Relaxed structures: P-3m1 SiTe2(10-10) on Cmce BaB2Se6(001)

5 cells of SiTe2(10-10) on 3 of BaB2Se6(001), with [0001] along [1-10]; the film is strained by +2.5% and −1.0% in the plane and −0.6% along its normal. The learned potential PET-MAD placed the film on the substrate, for up to three pairs of terminations. DFT then relaxed up to 6 Å on each side of the interface, with the rest of the substrate held and the rest of the film rigid, and the same atoms of each slab alone.

The interface (24 B, 12 Ba, 72 Se, 20 Si and 40 Te atoms), relaxed in r2SCAN+rVV10:
168
Lattice="6.8294 0 0 0.6461 19.0756 0 0 0 48" pbc="T T F"
Se 4.136 3.942 7.189
Se 6.627 10.3 7.189
Se 2.29 16.659 7.189
Se 0.425 3.172 7.548
Se 2.917 9.531 7.548
Se 5.408 15.889 7.548
Se 3.715 0.757 7.554
Se 6.207 7.116 7.554
Se 1.869 13.474 7.554
B 3.567 2.515 8.557
B 5.671 3.95 8.556
B 6.059 8.874 8.557
B 1.333 10.308 8.556
B 1.722 15.233 8.557
B 3.825 16.667 8.556
Ba 6.807 0.021 8.923
Ba 2.469 6.38 8.923
Ba 4.961 12.739 8.923
Se 1.799 2.913 9.477
Se 5.94 5.74 9.481
Se 4.29 9.272 9.477
Se 1.602 12.099 9.481
Se 6.782 15.63 9.477
Se 4.094 18.457 9.481
Se 4.979 2.708 10.084
Se 0.642 9.066 10.084
Se 3.134 15.425 10.084
Se 2.931 5.715 12.315
Se 5.423 12.073 12.315
Se 1.085 18.432 12.315
Se 1.148 2.506 12.779
Se 6.569 6.204 12.779
Se 3.64 8.864 12.779
Se 2.232 12.562 12.779
Se 6.132 15.223 12.779
Se 4.723 18.921 12.779
B 1.059 0.723 13.754
Ba 4.661 3.179 13.754
B 1.433 5.636 13.754
B 3.551 7.081 13.754
Ba 0.323 9.538 13.754
B 3.925 11.995 13.754
B 6.043 13.44 13.754
Ba 2.815 15.896 13.754
B 6.416 18.353 13.754
Se 2.752 0.155 14.728
Se 1.344 3.853 14.728
Se 5.244 6.513 14.728
Se 3.836 10.211 14.728
Se 0.906 12.872 14.728
Se 6.327 16.57 14.728
Se 6.39 0.644 15.192
Se 2.053 7.002 15.192
Se 4.544 13.361 15.192
Se 4.221 3.823 17.464
Se 6.713 10.182 17.464
Se 2.376 16.54 17.464
Se 3.512 0.673 17.929
Se 0.583 3.334 17.929
Se 6.004 7.032 17.929
Se 3.075 9.693 17.929
Se 1.667 13.39 17.929
Se 5.567 16.051 17.929
Ba 0 0 18.903
B 3.602 2.457 18.903
B 5.72 3.902 18.903
Ba 2.492 6.359 18.903
B 6.093 8.815 18.903
B 1.382 10.26 18.903
Ba 4.984 12.717 18.903
B 1.756 15.174 18.903
B 3.874 16.619 18.903
Se 1.909 3.025 19.877
Se 5.809 5.685 19.877
Se 4.4 9.383 19.877
Se 1.471 12.044 19.877
Se 6.892 15.742 19.877
Se 3.963 18.402 19.877
Se 5.1 2.535 20.341
Se 0.762 8.894 20.341
Se 3.254 15.252 20.341
Se 5.37 12.16 22.525
Se 2.787 5.804 22.566
Se 1 18.522 22.582
Se 1.191 2.528 23.138
Se 6.413 6.094 23.124
Se 3.727 8.873 23.132
Se 2.159 12.459 23.111
Se 6.305 15.287 23.096
Se 4.581 18.815 23.105
Ba 4.558 3.147 23.806
Ba 7.137 9.543 23.773
Ba 2.816 15.93 23.808
B 3.923 12.037 24.023
B 6.044 13.483 23.994
B 6.344 18.387 24.038
B 0.992 0.74 24.092
B 1.334 5.663 24.059
B 3.453 7.087 24.074
Se 0.805 12.749 25.047
Se 2.65 0.057 25.098
Se 1.388 3.898 25.071
Se 5.059 6.311 25.067
Se 3.969 10.266 25.052
Se 6.433 16.623 25.066
Se 4.509 13.495 25.345
Se 6.244 0.734 25.414
Se 1.916 7.076 25.444
Te 5.066 8.361 27.89
Te 3.626 3.526 28.023
Te 2.64 15.443 28.243
Te 3.39 11.716 28.335
Te 1.502 0.281 28.461
Si 3.561 1.402 29.432
Te 6.496 6.566 29.387
Te 5.736 18.4 29.5
Si 3.387 17.437 29.562
Si 4.54 9.96 29.746
Si 3.875 13.783 29.719
Si 4.798 4.807 29.864
Te 6.012 14.867 30.539
Te 6.461 10.956 30.91
Te 6.29 3.178 30.978
Te 3.027 5.463 31.589
Te 3.035 9.177 31.644
Te 2.727 1.736 31.835
Te 2.891 13.143 31.963
Te 2.901 17.005 32.019
Si 4.727 14.941 32.941
Si 4.463 3.489 32.989
Si 4.708 11.156 32.953
Si 4.426 7.325 33.087
Si 4.754 18.779 33.069
Te 5.889 1.555 34.059
Te 6.018 5.37 34.059
Te 6.148 9.185 34.059
Te 6.277 13 34.059
Te 6.406 16.816 34.059
Te 2.707 3.612 35.154
Te 2.837 7.427 35.154
Te 2.966 11.242 35.154
Te 3.095 15.058 35.154
Te 3.224 18.873 35.154
Si 4.235 1.653 36.215
Si 4.364 5.468 36.215
Si 4.493 9.283 36.215
Si 4.623 13.098 36.215
Si 4.752 16.913 36.215
Te 5.968 3.515 37.303
Te 6.098 7.33 37.303
Te 6.227 11.145 37.303
Te 6.356 14.96 37.303
Te 6.485 18.775 37.303
Te 2.577 1.708 38.352
Te 2.706 5.523 38.352
Te 2.836 9.338 38.352
Te 2.965 13.154 38.352
Te 3.094 16.969 38.352
Si 4.424 3.53 39.344
Si 4.553 7.345 39.344
Si 4.683 11.16 39.344
Si 4.812 14.975 39.344
Si 4.941 18.79 39.344
Te 5.229 1.591 40.87
Te 5.359 5.406 40.87
Te 5.488 9.222 40.87
Te 5.617 13.037 40.87
Te 5.746 16.852 40.87

The strained slab of P-3m1 SiTe2(10-10) alone (20 Si and 40 Te atoms), relaxed in r2SCAN+rVV10:
60
Lattice="6.8294 0 0 0.6461 19.0756 0 0 0 25.92" pbc="T T F"
Te 4.924 8.3 6.433
Te 3.543 3.53 6.646
Te 3.631 11.825 6.75
Te 2.805 15.439 6.809
Te 1.578 0.23 6.975
Te 6.382 6.595 7.995
Si 3.518 1.429 8.057
Si 4.537 9.987 8.235
Si 3.455 17.437 8.152
Te 5.768 18.496 8.246
Si 3.983 13.781 8.299
Si 4.704 4.818 8.47
Te 6.086 14.883 9.18
Te 6.237 3.192 9.537
Te 6.476 10.886 9.457
Te 2.959 5.466 10.208
Te 3.047 9.202 10.163
Te 2.667 1.731 10.456
Te 2.929 13.099 10.496
Te 2.887 16.99 10.584
Si 4.7 11.121 11.49
Si 4.754 14.904 11.521
Si 4.447 3.465 11.568
Si 4.429 7.304 11.635
Si 4.741 18.751 11.601
Te 5.89 1.524 12.606
Te 6.019 5.339 12.606
Te 6.148 9.154 12.606
Te 6.278 12.969 12.606
Te 6.407 16.784 12.606
Te 2.708 3.581 13.7
Te 2.837 7.396 13.7
Te 2.967 11.211 13.7
Te 3.096 15.026 13.7
Te 3.225 18.841 13.7
Si 4.236 1.622 14.762
Si 4.365 5.437 14.762
Si 4.494 9.252 14.762
Si 4.623 13.067 14.762
Si 4.753 16.882 14.762
Te 5.969 3.484 15.849
Te 6.098 7.299 15.849
Te 6.227 11.114 15.849
Te 6.357 14.929 15.849
Te 6.486 18.744 15.849
Te 2.578 1.677 16.898
Te 2.707 5.492 16.898
Te 2.836 9.307 16.898
Te 2.966 13.122 16.898
Te 3.095 16.938 16.898
Si 4.425 3.499 17.891
Si 4.554 7.314 17.891
Si 4.683 11.129 17.891
Si 4.812 14.944 17.891
Si 4.942 18.759 17.891
Te 5.23 1.56 19.416
Te 5.359 5.375 19.416
Te 5.489 9.19 19.416
Te 5.618 13.005 19.416
Te 5.747 16.82 19.416
